Relaxed structures from a DFT study of AlMe3 adsorbed on Pt(111), with a quarter layer of O in fcc hollows (2×2)

They can include metastable forms and reference structures, such as a clean host or a free molecule. Learned potentials proposed many of the starting structures, and made any amorphous part.

A slab (AlC3H9O4Pt64), relaxed in r2SCAN+rVV10 with the first 32 atoms held:
81
Lattice="11.1024 0 0 -5.5512 9.615 0 0 0 29" pbc="T T F"
Pt 0 1.603 5
Pt 2.776 1.603 5
Pt 5.551 1.603 5
Pt 8.327 1.603 5
Pt -1.388 4.006 5
Pt 1.388 4.006 5
Pt 4.163 4.006 5
Pt 6.939 4.006 5
Pt -2.776 6.41 5
Pt 0 6.41 5
Pt 2.776 6.41 5
Pt 5.551 6.41 5
Pt -4.163 8.814 5
Pt -1.388 8.814 5
Pt 1.388 8.814 5
Pt 4.163 8.814 5
Pt 1.388 0.801 7.266
Pt 4.163 0.801 7.266
Pt 6.939 0.801 7.266
Pt 9.715 0.801 7.266
Pt 0 3.205 7.266
Pt 2.776 3.205 7.266
Pt 5.551 3.205 7.266
Pt 8.327 3.205 7.266
Pt -1.388 5.609 7.266
Pt 1.388 5.609 7.266
Pt 4.163 5.609 7.266
Pt 6.939 5.609 7.266
Pt -2.776 8.012 7.266
Pt 0 8.012 7.266
Pt 2.776 8.012 7.266
Pt 5.551 8.012 7.266
Pt -1.355 2.369 9.495
Pt 4.205 2.371 9.494
Pt -2.748 4.787 9.505
Pt 0.041 4.789 9.479
Pt 2.804 4.791 9.489
Pt 5.593 4.786 9.498
Pt -4.129 7.188 9.496
Pt 1.425 7.208 9.509
Pt -5.527 9.598 9.502
Pt -2.734 9.595 9.491
Pt 0.048 9.589 9.535
Pt 2.798 9.585 9.528
Pt 1.426 2.365 9.628
Pt 6.978 2.38 9.633
Pt -1.368 7.197 9.626
Pt 4.216 7.195 9.627
Pt -1.332 3.973 11.725
Pt 4.215 3.974 11.726
Pt -4.114 8.781 11.739
Pt 1.436 3.901 11.802
Pt -0.025 6.409 11.767
Pt 2.889 6.409 11.782
Pt 0.094 1.596 11.874
Pt 2.781 1.587 11.851
Pt 5.643 1.607 11.868
Pt 8.335 1.602 11.855
Pt 6.985 3.917 11.875
Pt -2.699 6.409 11.866
Pt 5.569 6.407 11.853
Pt -1.359 8.746 11.856
Pt 4.221 8.743 11.862
Pt 1.436 8.774 11.91
O 4.21 0.776 13.025
O 9.773 0.773 13.025
O 6.989 5.572 13.026
O 1.437 5.604 13.107
C 1.434 8.707 13.97
H 0.535 8.172 14.303
H 2.362 8.239 14.316
H 6.94 0.105 14.372
Al 1.363 5.853 14.853
H -1.148 6.306 14.916
H 3.884 6.165 15.029
H -0.779 4.713 15.549
C -0.442 5.756 15.545
C 3.096 5.839 15.714
H 3.356 4.827 16.04
H -0.531 6.131 16.568
H 3.127 6.479 16.6

A slab (AlC3H9O4Pt64), relaxed in r2SCAN+rVV10 with the first 32 atoms held:
81
Lattice="11.1024 0 0 -5.5512 9.615 0 0 0 29" pbc="T T F"
Pt 0 1.603 5
Pt 2.776 1.603 5
Pt 5.551 1.603 5
Pt 8.327 1.603 5
Pt -1.388 4.006 5
Pt 1.388 4.006 5
Pt 4.163 4.006 5
Pt 6.939 4.006 5
Pt -2.776 6.41 5
Pt 0 6.41 5
Pt 2.776 6.41 5
Pt 5.551 6.41 5
Pt -4.163 8.814 5
Pt -1.388 8.814 5
Pt 1.388 8.814 5
Pt 4.163 8.814 5
Pt 1.388 0.801 7.266
Pt 4.163 0.801 7.266
Pt 6.939 0.801 7.266
Pt 9.715 0.801 7.266
Pt 0 3.205 7.266
Pt 2.776 3.205 7.266
Pt 5.551 3.205 7.266
Pt 8.327 3.205 7.266
Pt -1.388 5.609 7.266
Pt 1.388 5.609 7.266
Pt 4.163 5.609 7.266
Pt 6.939 5.609 7.266
Pt -2.776 8.012 7.266
Pt 0 8.012 7.266
Pt 2.776 8.012 7.266
Pt 5.551 8.012 7.266
Pt -1.354 2.378 9.499
Pt 4.203 2.398 9.527
Pt -2.754 4.789 9.502
Pt 0.039 4.789 9.481
Pt 2.824 4.779 9.517
Pt 5.575 4.776 9.527
Pt -4.131 7.183 9.49
Pt 1.423 7.186 9.481
Pt -5.524 9.599 9.506
Pt -2.736 9.6 9.49
Pt 0.027 9.604 9.502
Pt 2.815 9.598 9.499
Pt 1.425 2.365 9.627
Pt 6.976 2.382 9.631
Pt -1.367 7.199 9.627
Pt 4.215 7.198 9.627
Pt -1.335 3.977 11.73
Pt -4.114 8.785 11.734
Pt 1.439 8.782 11.731
Pt 2.782 1.579 11.842
Pt 1.424 3.909 11.78
Pt -0.024 6.423 11.791
Pt 2.878 6.427 11.781
Pt 5.575 6.415 11.842
Pt 0.086 1.597 11.873
Pt 5.646 1.599 11.867
Pt 8.327 1.602 11.857
Pt 6.989 3.925 11.867
Pt 4.206 3.981 11.908
Pt -2.694 6.414 11.865
Pt -1.351 8.741 11.865
Pt 4.211 8.741 11.874
O 4.215 0.768 13.025
O 9.764 0.773 13.025
O 6.994 5.58 13.025
O 1.462 5.565 13.11
C 4.16 4.008 13.969
H 3.264 3.474 14.309
H 4.192 5.05 14.309
H 5.032 3.493 14.371
H 0.747 3.052 14.946
Al 1.687 5.419 14.855
H 3.263 7.418 14.967
C 0.743 3.913 15.621
C 2.53 6.971 15.646
H -0.308 4.174 15.787
H 1.78 7.744 15.851
H 1.153 3.598 16.583
H 3.03 6.748 16.591

A slab (AlC3H9O4Pt64), relaxed in r2SCAN+rVV10 with the first 32 atoms held:
81
Lattice="11.1024 0 0 -5.5512 9.615 0 0 0 29" pbc="T T F"
Pt 0 1.603 5
Pt 2.776 1.603 5
Pt 5.551 1.603 5
Pt 8.327 1.603 5
Pt -1.388 4.006 5
Pt 1.388 4.006 5
Pt 4.163 4.006 5
Pt 6.939 4.006 5
Pt -2.776 6.41 5
Pt 0 6.41 5
Pt 2.776 6.41 5
Pt 5.551 6.41 5
Pt -4.163 8.814 5
Pt -1.388 8.814 5
Pt 1.388 8.814 5
Pt 4.163 8.814 5
Pt 1.388 0.801 7.266
Pt 4.163 0.801 7.266
Pt 6.939 0.801 7.266
Pt 9.715 0.801 7.266
Pt 0 3.205 7.266
Pt 2.776 3.205 7.266
Pt 5.551 3.205 7.266
Pt 8.327 3.205 7.266
Pt -1.388 5.609 7.266
Pt 1.388 5.609 7.266
Pt 4.163 5.609 7.266
Pt 6.939 5.609 7.266
Pt -2.776 8.012 7.266
Pt 0 8.012 7.266
Pt 2.776 8.012 7.266
Pt 5.551 8.012 7.266
Pt -1.355 2.369 9.495
Pt 4.205 2.37 9.494
Pt -2.748 4.787 9.506
Pt 0.041 4.79 9.48
Pt 2.804 4.79 9.489
Pt 5.594 4.785 9.498
Pt -4.128 7.188 9.496
Pt 1.425 7.208 9.51
Pt -5.526 9.598 9.502
Pt -2.733 9.594 9.491
Pt 0.049 9.588 9.536
Pt 2.799 9.585 9.528
Pt 1.427 2.364 9.627
Pt 6.979 2.379 9.634
Pt -1.368 7.197 9.627
Pt 4.218 7.195 9.626
Pt -1.331 3.973 11.724
Pt 4.217 3.973 11.726
Pt -4.114 8.781 11.739
Pt 1.437 3.898 11.801
Pt -0.026 6.41 11.77
Pt 2.891 6.408 11.777
Pt 0.094 1.595 11.873
Pt 2.782 1.586 11.851
Pt 5.644 1.605 11.87
Pt 8.336 1.601 11.854
Pt 6.986 3.916 11.875
Pt -2.699 6.408 11.867
Pt 5.57 6.406 11.852
Pt -1.358 8.746 11.857
Pt 4.221 8.742 11.862
Pt 1.437 8.773 11.912
O 4.211 0.775 13.026
O 9.773 0.772 13.026
O 6.989 5.571 13.027
O 1.437 5.602 13.099
C 1.444 8.7 13.973
H 0.528 8.201 14.31
H 2.352 8.19 14.311
H 7.002 0.1 14.374
Al 1.445 5.764 14.855
H -1.062 6.194 14.976
H 3.949 6.2 14.981
C -0.329 5.703 15.624
C 3.223 5.68 15.612
H 3.554 4.637 15.669
H -0.655 4.662 15.729
H 3.283 6.095 16.621
H -0.385 6.161 16.614

A slab (AlC3H9O4Pt64), relaxed in r2SCAN+rVV10 with the first 32 atoms held:
81
Lattice="11.1024 0 0 -5.5512 9.615 0 0 0 29" pbc="T T F"
Pt 0 1.603 5
Pt 2.776 1.603 5
Pt 5.551 1.603 5
Pt 8.327 1.603 5
Pt -1.388 4.006 5
Pt 1.388 4.006 5
Pt 4.163 4.006 5
Pt 6.939 4.006 5
Pt -2.776 6.41 5
Pt 0 6.41 5
Pt 2.776 6.41 5
Pt 5.551 6.41 5
Pt -4.163 8.814 5
Pt -1.388 8.814 5
Pt 1.388 8.814 5
Pt 4.163 8.814 5
Pt 1.388 0.801 7.266
Pt 4.163 0.801 7.266
Pt 6.939 0.801 7.266
Pt 9.715 0.801 7.266
Pt 0 3.205 7.266
Pt 2.776 3.205 7.266
Pt 5.551 3.205 7.266
Pt 8.327 3.205 7.266
Pt -1.388 5.609 7.266
Pt 1.388 5.609 7.266
Pt 4.163 5.609 7.266
Pt 6.939 5.609 7.266
Pt -2.776 8.012 7.266
Pt 0 8.012 7.266
Pt 2.776 8.012 7.266
Pt 5.551 8.012 7.266
Pt -1.346 2.376 9.502
Pt 4.206 2.375 9.496
Pt -2.741 4.788 9.512
Pt 0.045 4.784 9.5
Pt 2.809 4.788 9.508
Pt 5.598 4.785 9.496
Pt -4.12 7.183 9.502
Pt 1.431 7.184 9.5
Pt -5.516 9.594 9.513
Pt -2.73 9.591 9.501
Pt 0.034 9.594 9.512
Pt 2.821 9.592 9.502
Pt 1.429 2.376 9.612
Pt 6.988 2.376 9.613
Pt -1.343 7.185 9.614
Pt 4.208 7.189 9.613
Pt -1.325 3.967 11.745
Pt 4.227 3.97 11.729
Pt -4.098 8.776 11.744
Pt 1.453 8.778 11.745
Pt 2.78 1.601 11.842
Pt 0.012 6.403 11.844
Pt 5.554 6.407 11.842
Pt 0.11 1.601 11.874
Pt 5.664 1.605 11.862
Pt 8.336 1.597 11.858
Pt 1.445 3.906 11.864
Pt 6.994 3.907 11.862
Pt -2.662 6.409 11.877
Pt 2.891 6.41 11.865
Pt -1.33 8.717 11.875
Pt 4.22 8.719 11.874
O 4.221 0.787 12.987
O 9.775 0.766 13.001
O 1.461 5.566 12.989
O 6.98 5.565 12.986
H -0.502 4.759 14.532
H 1.17 7.659 14.534
H -2.28 4.739 14.612
Al -1.404 7.21 14.643
H -3.978 7.658 14.586
H -3.094 9.203 14.557
H 0.295 9.208 14.613
C -1.38 5.258 14.954
C -3.094 8.185 14.959
C 0.297 8.169 14.955
H -1.326 5.103 16.041
H 0.455 8.199 16.042
H -3.23 8.284 16.045

A slab (AlC3H9O4Pt64), relaxed in r2SCAN+rVV10 with the first 32 atoms held:
81
Lattice="11.1024 0 0 -5.5512 9.615 0 0 0 29" pbc="T T F"
Pt 0 1.603 5
Pt 2.776 1.603 5
Pt 5.551 1.603 5
Pt 8.327 1.603 5
Pt -1.388 4.006 5
Pt 1.388 4.006 5
Pt 4.163 4.006 5
Pt 6.939 4.006 5
Pt -2.776 6.41 5
Pt 0 6.41 5
Pt 2.776 6.41 5
Pt 5.551 6.41 5
Pt -4.163 8.814 5
Pt -1.388 8.814 5
Pt 1.388 8.814 5
Pt 4.163 8.814 5
Pt 1.388 0.801 7.266
Pt 4.163 0.801 7.266
Pt 6.939 0.801 7.266
Pt 9.715 0.801 7.266
Pt 0 3.205 7.266
Pt 2.776 3.205 7.266
Pt 5.551 3.205 7.266
Pt 8.327 3.205 7.266
Pt -1.388 5.609 7.266
Pt 1.388 5.609 7.266
Pt 4.163 5.609 7.266
Pt 6.939 5.609 7.266
Pt -2.776 8.012 7.266
Pt 0 8.012 7.266
Pt 2.776 8.012 7.266
Pt 5.551 8.012 7.266
Pt -1.348 2.373 9.494
Pt 4.22 2.373 9.503
Pt -2.732 4.792 9.5
Pt 0.055 4.803 9.499
Pt 2.807 4.798 9.495
Pt 5.594 4.791 9.498
Pt -4.12 7.192 9.501
Pt 1.424 7.224 9.536
Pt -5.513 9.603 9.497
Pt -2.72 9.592 9.489
Pt 2.793 9.581 9.539
Pt 1.404 2.406 9.57
Pt 7.001 2.387 9.624
Pt -1.339 7.163 9.589
Pt 4.207 7.191 9.61
Pt 0.065 9.594 9.582
Pt -1.308 3.984 11.729
Pt 4.214 3.981 11.739
Pt 2.849 1.563 11.787
Pt 8.357 1.619 11.827
Pt 7.006 3.938 11.824
Pt -0.002 6.416 11.833
Pt 2.877 6.403 11.832
Pt 5.566 6.419 11.848
Pt 4.241 8.75 11.814
Pt -4.083 8.804 11.754
Pt -1.376 8.829 11.84
Pt 0.151 1.617 11.856
Pt 5.565 1.617 11.885
Pt 1.461 3.896 11.856
Pt -2.658 6.44 11.86
Pt 1.435 8.798 12.038
O 9.809 0.783 12.992
O 1.454 5.569 12.992
O 7.008 5.59 13.002
Al -0.37 9.306 13.963
O 5.378 1.456 14.054
H 2.955 8.541 14.144
C 1.868 8.601 14.093
H 1.467 7.679 14.52
H 7.184 2.265 14.701
H 5.784 3.358 14.722
H 1.638 9.469 14.735
C 6.11 2.332 14.901
H -1.004 7.342 15.449
C -1.057 8.429 15.555
H -2.108 8.692 15.699
H 5.907 2.061 15.941
H -0.508 8.712 16.457

A slab (AlC3H9O4Pt64), relaxed in r2SCAN+rVV10 with the first 32 atoms held:
81
Lattice="11.1024 0 0 -5.5512 9.615 0 0 0 29" pbc="T T F"
Pt 0 1.603 5
Pt 2.776 1.603 5
Pt 5.551 1.603 5
Pt 8.327 1.603 5
Pt -1.388 4.006 5
Pt 1.388 4.006 5
Pt 4.163 4.006 5
Pt 6.939 4.006 5
Pt -2.776 6.41 5
Pt 0 6.41 5
Pt 2.776 6.41 5
Pt 5.551 6.41 5
Pt -4.163 8.814 5
Pt -1.388 8.814 5
Pt 1.388 8.814 5
Pt 4.163 8.814 5
Pt 1.388 0.801 7.266
Pt 4.163 0.801 7.266
Pt 6.939 0.801 7.266
Pt 9.715 0.801 7.266
Pt 0 3.205 7.266
Pt 2.776 3.205 7.266
Pt 5.551 3.205 7.266
Pt 8.327 3.205 7.266
Pt -1.388 5.609 7.266
Pt 1.388 5.609 7.266
Pt 4.163 5.609 7.266
Pt 6.939 5.609 7.266
Pt -2.776 8.012 7.266
Pt 0 8.012 7.266
Pt 2.776 8.012 7.266
Pt 5.551 8.012 7.266
Pt -1.344 2.376 9.5
Pt 4.207 2.376 9.501
Pt -2.741 4.786 9.513
Pt 0.046 4.784 9.502
Pt 2.812 4.787 9.513
Pt 5.599 4.783 9.502
Pt -4.12 7.182 9.497
Pt 1.431 7.182 9.502
Pt -5.517 9.595 9.508
Pt -2.728 9.592 9.497
Pt 0.036 9.595 9.511
Pt 2.821 9.59 9.5
Pt 1.434 2.381 9.612
Pt 6.985 2.377 9.614
Pt -1.338 7.183 9.613
Pt 4.206 7.183 9.612
Pt -1.321 3.969 11.745
Pt 4.231 3.968 11.745
Pt -4.098 8.776 11.729
Pt 1.453 8.773 11.744
Pt 2.781 1.598 11.844
Pt 8.34 1.593 11.844
Pt 5.557 6.408 11.842
Pt 0.118 1.602 11.864
Pt 5.664 1.598 11.871
Pt 1.447 3.911 11.874
Pt 6.998 3.906 11.882
Pt -2.66 6.412 11.861
Pt 0.011 6.404 11.857
Pt 2.888 6.408 11.875
Pt -1.331 8.714 11.863
Pt 4.223 8.714 11.865
O 4.209 0.758 12.988
O 9.791 0.759 12.988
O 1.451 5.572 13.001
O 7 5.595 12.986
H 4.392 2.923 14.541
H -1.575 2.973 14.461
H 7.864 0.009 14.565
Al 6.964 2.469 14.642
H 5.277 4.466 14.608
H 0.534 9.614 14.605
H -2.482 4.491 14.658
C 8.661 3.437 14.946
C 6.98 0.518 14.961
C 5.267 3.43 14.961
H 8.871 3.412 16.024
H 5.101 3.474 16.047
H 7.007 0.377 16.051

A slab (AlC3H9O4Pt64), relaxed in r2SCAN+rVV10 with the first 32 atoms held:
81
Lattice="11.1024 0 0 -5.5512 9.615 0 0 0 29" pbc="T T F"
Pt 0 1.603 5
Pt 2.776 1.603 5
Pt 5.551 1.603 5
Pt 8.327 1.603 5
Pt -1.388 4.006 5
Pt 1.388 4.006 5
Pt 4.163 4.006 5
Pt 6.939 4.006 5
Pt -2.776 6.41 5
Pt 0 6.41 5
Pt 2.776 6.41 5
Pt 5.551 6.41 5
Pt -4.163 8.814 5
Pt -1.388 8.814 5
Pt 1.388 8.814 5
Pt 4.163 8.814 5
Pt 1.388 0.801 7.266
Pt 4.163 0.801 7.266
Pt 6.939 0.801 7.266
Pt 9.715 0.801 7.266
Pt 0 3.205 7.266
Pt 2.776 3.205 7.266
Pt 5.551 3.205 7.266
Pt 8.327 3.205 7.266
Pt -1.388 5.609 7.266
Pt 1.388 5.609 7.266
Pt 4.163 5.609 7.266
Pt 6.939 5.609 7.266
Pt -2.776 8.012 7.266
Pt 0 8.012 7.266
Pt 2.776 8.012 7.266
Pt 5.551 8.012 7.266
Pt -1.337 2.373 9.488
Pt 4.211 2.372 9.485
Pt -2.733 4.785 9.51
Pt 0.049 4.802 9.486
Pt 2.811 4.813 9.509
Pt 5.6 4.778 9.498
Pt -4.108 7.183 9.495
Pt -5.515 9.589 9.504
Pt -2.709 9.586 9.5
Pt 0.065 9.574 9.546
Pt 2.804 9.571 9.54
Pt 1.443 2.344 9.57
Pt 6.989 2.375 9.611
Pt -1.361 7.201 9.59
Pt 1.441 7.219 9.584
Pt 4.226 7.194 9.623
Pt -1.291 3.971 11.748
Pt 4.23 3.952 11.74
Pt -4.082 8.781 11.735
Pt 2.781 1.613 11.833
Pt 5.654 1.599 11.837
Pt 8.37 1.603 11.802
Pt 1.449 3.99 11.792
Pt 0.072 6.318 11.844
Pt 5.59 6.403 11.807
Pt 4.246 8.723 11.848
Pt 0.147 1.633 11.859
Pt 7.01 3.911 11.867
Pt 2.859 6.298 11.885
Pt -2.638 6.399 11.86
Pt -1.326 8.704 11.852
Pt 1.462 8.758 12.045
O 4.223 0.774 12.994
O 9.815 0.784 12.986
O 7.016 5.566 13.007
Al 1.002 6.951 13.961
H 7.59 0.588 14.143
O 2.623 6.226 14.056
C 1.528 9.242 14.097
H 0.531 9.374 14.524
H 4.472 5.612 14.717
H 4.236 7.373 14.704
H 2.152 8.6 14.742
C 3.751 6.411 14.901
H -1.011 7.426 15.434
C -0.114 6.812 15.546
H -0.439 5.778 15.683
H 3.418 6.368 15.942
H 0.407 7.129 16.454

A slab (AlC3H9O4Pt64), relaxed in r2SCAN+rVV10 with the first 32 atoms held:
81
Lattice="11.1024 0 0 -5.5512 9.615 0 0 0 29" pbc="T T F"
Pt 0 1.603 5
Pt 2.776 1.603 5
Pt 5.551 1.603 5
Pt 8.327 1.603 5
Pt -1.388 4.006 5
Pt 1.388 4.006 5
Pt 4.163 4.006 5
Pt 6.939 4.006 5
Pt -2.776 6.41 5
Pt 0 6.41 5
Pt 2.776 6.41 5
Pt 5.551 6.41 5
Pt -4.163 8.814 5
Pt -1.388 8.814 5
Pt 1.388 8.814 5
Pt 4.163 8.814 5
Pt 1.388 0.801 7.266
Pt 4.163 0.801 7.266
Pt 6.939 0.801 7.266
Pt 9.715 0.801 7.266
Pt 0 3.205 7.266
Pt 2.776 3.205 7.266
Pt 5.551 3.205 7.266
Pt 8.327 3.205 7.266
Pt -1.388 5.609 7.266
Pt 1.388 5.609 7.266
Pt 4.163 5.609 7.266
Pt 6.939 5.609 7.266
Pt -2.776 8.012 7.266
Pt 0 8.012 7.266
Pt 2.776 8.012 7.266
Pt 5.551 8.012 7.266
Pt -1.346 2.37 9.494
Pt 4.197 2.369 9.495
Pt -2.747 4.79 9.488
Pt 0.043 4.785 9.498
Pt 2.803 4.787 9.506
Pt 5.593 4.79 9.48
Pt -4.127 7.208 9.51
Pt 1.423 7.188 9.496
Pt -5.502 9.589 9.536
Pt -2.753 9.585 9.528
Pt 0.025 9.598 9.502
Pt 2.818 9.595 9.491
Pt 1.427 2.38 9.633
Pt 6.978 2.364 9.627
Pt -1.334 7.195 9.626
Pt 4.184 7.197 9.628
Pt -1.335 3.974 11.726
Pt 4.22 3.973 11.725
Pt 1.437 8.781 11.739
Pt 6.988 3.9 11.801
Pt -2.662 6.408 11.777
Pt 5.525 6.41 11.772
Pt 0.093 1.606 11.87
Pt 2.785 1.602 11.854
Pt 5.645 1.595 11.873
Pt 8.333 1.586 11.851
Pt 1.434 3.916 11.876
Pt 0.018 6.406 11.852
Pt 2.852 6.409 11.867
Pt -1.33 8.742 11.862
Pt 4.193 8.746 11.857
Pt -4.114 8.774 11.911
O 4.222 0.772 13.025
O 9.762 0.776 13.026
O 1.437 5.572 13.027
O 6.987 5.603 13.103
C -4.107 8.705 13.971
H -3.208 8.175 14.309
H 6.068 8.231 14.311
H 1.481 0.103 14.374
Al 7.018 5.828 14.854
H 4.5 6.184 14.968
H -1.573 6.251 14.961
H -1.972 4.684 15.638
C -2.298 5.729 15.593
C 5.259 5.804 15.658
H 4.971 4.778 15.911
H -2.227 6.135 16.604
H 5.207 6.389 16.58

A slab (AlC3H9O4Pt64), relaxed in r2SCAN+rVV10 with the first 32 atoms held:
81
Lattice="11.1024 0 0 -5.5512 9.615 0 0 0 29" pbc="T T F"
Pt 0 1.603 5
Pt 2.776 1.603 5
Pt 5.551 1.603 5
Pt 8.327 1.603 5
Pt -1.388 4.006 5
Pt 1.388 4.006 5
Pt 4.163 4.006 5
Pt 6.939 4.006 5
Pt -2.776 6.41 5
Pt 0 6.41 5
Pt 2.776 6.41 5
Pt 5.551 6.41 5
Pt -4.163 8.814 5
Pt -1.388 8.814 5
Pt 1.388 8.814 5
Pt 4.163 8.814 5
Pt 1.388 0.801 7.266
Pt 4.163 0.801 7.266
Pt 6.939 0.801 7.266
Pt 9.715 0.801 7.266
Pt 0 3.205 7.266
Pt 2.776 3.205 7.266
Pt 5.551 3.205 7.266
Pt 8.327 3.205 7.266
Pt -1.388 5.609 7.266
Pt 1.388 5.609 7.266
Pt 4.163 5.609 7.266
Pt 6.939 5.609 7.266
Pt -2.776 8.012 7.266
Pt 0 8.012 7.266
Pt 2.776 8.012 7.266
Pt 5.551 8.012 7.266
Pt -1.351 2.398 9.528
Pt 4.204 2.377 9.498
Pt -2.728 4.778 9.536
Pt 0.021 4.777 9.509
Pt 2.805 4.791 9.489
Pt 5.601 4.788 9.494
Pt -4.125 7.185 9.491
Pt 1.424 7.184 9.48
Pt -5.524 9.602 9.502
Pt -2.738 9.595 9.496
Pt 0.032 9.601 9.505
Pt 2.822 9.603 9.495
Pt 1.429 2.365 9.626
Pt 6.98 2.381 9.633
Pt -1.366 7.2 9.627
Pt 4.217 7.197 9.628
Pt 4.218 3.976 11.726
Pt -4.11 8.787 11.739
Pt 1.445 8.781 11.725
Pt 1.447 3.908 11.778
Pt -0.012 6.431 11.77
Pt 2.892 6.42 11.802
Pt 0.091 1.587 11.861
Pt 2.788 1.588 11.852
Pt 5.652 1.607 11.875
Pt 8.332 1.595 11.854
Pt 6.982 3.924 11.87
Pt -1.328 3.983 11.911
Pt -2.702 6.418 11.857
Pt 5.568 6.412 11.851
Pt -1.348 8.748 11.866
Pt 4.217 8.735 11.874
O 4.22 0.776 13.026
O 9.769 0.765 13.025
O 6.985 5.58 13.026
O 1.418 5.569 13.104
C -1.263 4.009 13.971
H -0.366 3.478 14.309
H -1.296 5.051 14.312
H 8.967 3.493 14.375
Al 1.202 5.471 14.853
H -0.412 7.441 14.94
H 2.159 3.113 14.975
C 0.367 7.048 15.601
C 2.131 3.973 15.652
H 1.109 7.846 15.713
H 3.172 4.242 15.86
H 1.686 3.652 16.596
H -0.074 6.874 16.585

A slab (AlC3H9O4Pt64), relaxed in r2SCAN+rVV10 with the first 32 atoms held:
81
Lattice="11.1024 0 0 -5.5512 9.615 0 0 0 29" pbc="T T F"
Pt 0 1.603 5
Pt 2.776 1.603 5
Pt 5.551 1.603 5
Pt 8.327 1.603 5
Pt -1.388 4.006 5
Pt 1.388 4.006 5
Pt 4.163 4.006 5
Pt 6.939 4.006 5
Pt -2.776 6.41 5
Pt 0 6.41 5
Pt 2.776 6.41 5
Pt 5.551 6.41 5
Pt -4.163 8.814 5
Pt -1.388 8.814 5
Pt 1.388 8.814 5
Pt 4.163 8.814 5
Pt 1.388 0.801 7.266
Pt 4.163 0.801 7.266
Pt 6.939 0.801 7.266
Pt 9.715 0.801 7.266
Pt 0 3.205 7.266
Pt 2.776 3.205 7.266
Pt 5.551 3.205 7.266
Pt 8.327 3.205 7.266
Pt -1.388 5.609 7.266
Pt 1.388 5.609 7.266
Pt 4.163 5.609 7.266
Pt 6.939 5.609 7.266
Pt -2.776 8.012 7.266
Pt 0 8.012 7.266
Pt 2.776 8.012 7.266
Pt 5.551 8.012 7.266
Pt -1.354 2.37 9.492
Pt 4.204 2.371 9.492
Pt -2.746 4.788 9.505
Pt 0.042 4.797 9.48
Pt 2.803 4.799 9.489
Pt 5.592 4.787 9.496
Pt -4.126 7.183 9.498
Pt 1.425 7.21 9.522
Pt -5.528 9.587 9.502
Pt -2.729 9.583 9.492
Pt 0.048 9.587 9.535
Pt 2.799 9.585 9.526
Pt 1.427 2.35 9.611
Pt 6.977 2.379 9.629
Pt -1.356 7.193 9.639
Pt 4.208 7.193 9.638
Pt -1.331 3.976 11.719
Pt 4.216 3.976 11.721
Pt -4.112 8.773 11.742
Pt 2.782 1.575 11.839
Pt 8.335 1.605 11.847
Pt 1.435 3.891 11.772
Pt -0.017 6.413 11.812
Pt 2.885 6.413 11.82
Pt 0.094 1.582 11.859
Pt 5.644 1.608 11.864
Pt 6.985 3.917 11.871
Pt -2.693 6.409 11.871
Pt 5.567 6.408 11.855
Pt -1.35 8.742 11.866
Pt 4.215 8.74 11.869
Pt 1.438 8.784 11.916
O 4.211 0.78 13.022
O 9.772 0.778 13.022
O 6.99 5.571 13.023
O 1.442 5.595 13.128
C 1.445 8.796 13.98
Al 1.445 4.214 14.329
H 1.452 7.761 14.321
H 0.545 9.308 14.319
H 2.338 9.319 14.32
H 4.004 4.347 14.507
H -1.108 4.383 14.549
H -0.532 2.828 15.145
H 3.415 2.801 15.116
C -0.307 3.898 15.118
C 3.204 3.875 15.091
H 3.282 4.249 16.117
H -0.36 4.27 16.146

A slab (AlC3H9O4Pt64), relaxed in r2SCAN+rVV10 with the first 32 atoms held:
81
Lattice="11.1024 0 0 -5.5512 9.615 0 0 0 29" pbc="T T F"
Pt 0 1.603 5
Pt 2.776 1.603 5
Pt 5.551 1.603 5
Pt 8.327 1.603 5
Pt -1.388 4.006 5
Pt 1.388 4.006 5
Pt 4.163 4.006 5
Pt 6.939 4.006 5
Pt -2.776 6.41 5
Pt 0 6.41 5
Pt 2.776 6.41 5
Pt 5.551 6.41 5
Pt -4.163 8.814 5
Pt -1.388 8.814 5
Pt 1.388 8.814 5
Pt 4.163 8.814 5
Pt 1.388 0.801 7.266
Pt 4.163 0.801 7.266
Pt 6.939 0.801 7.266
Pt 9.715 0.801 7.266
Pt 0 3.205 7.266
Pt 2.776 3.205 7.266
Pt 5.551 3.205 7.266
Pt 8.327 3.205 7.266
Pt -1.388 5.609 7.266
Pt 1.388 5.609 7.266
Pt 4.163 5.609 7.266
Pt 6.939 5.609 7.266
Pt -2.776 8.012 7.266
Pt 0 8.012 7.266
Pt 2.776 8.012 7.266
Pt 5.551 8.012 7.266
Pt -1.34 2.368 9.487
Pt 4.196 2.357 9.499
Pt -2.746 4.78 9.497
Pt 0.039 4.779 9.5
Pt 2.811 4.777 9.503
Pt 5.598 4.787 9.494
Pt -4.125 7.212 9.539
Pt 1.425 7.18 9.498
Pt -2.768 9.577 9.536
Pt 0.025 9.592 9.493
Pt 2.833 9.581 9.504
Pt 1.455 2.385 9.588
Pt 6.946 2.387 9.57
Pt -1.347 7.183 9.61
Pt 4.208 7.164 9.626
Pt -5.502 9.569 9.58
Pt 4.223 3.945 11.73
Pt 1.436 8.779 11.736
Pt -0.006 1.583 11.836
Pt 2.771 1.6 11.835
Pt 8.401 1.558 11.788
Pt -1.337 3.939 11.755
Pt -2.678 6.372 11.815
Pt 0.002 6.39 11.846
Pt 2.873 6.384 11.834
Pt 5.554 6.371 11.823
Pt -1.329 8.727 11.831
Pt 5.685 1.593 11.856
Pt 1.422 3.888 11.861
Pt 7.004 3.866 11.857
Pt 4.16 8.79 11.888
Pt -4.122 8.779 12.03
O 4.233 0.761 12.993
O 7.004 5.535 12.99
O 1.44 5.558 13.001
Al 0.104 0.43 13.946
H -3.126 7.608 14.133
C -3.749 8.501 14.094
O 4.272 8.912 14.066
H 8.09 0.374 14.519
H -3.172 9.316 14.539
H 2.422 8.214 14.639
H -4.618 8.224 14.714
C 3.068 9.077 14.815
H 1.372 2.062 15.429
C 0.433 1.513 15.527
H -0.362 2.253 15.648
H 3.327 9.129 15.876
H 0.481 0.912 16.44
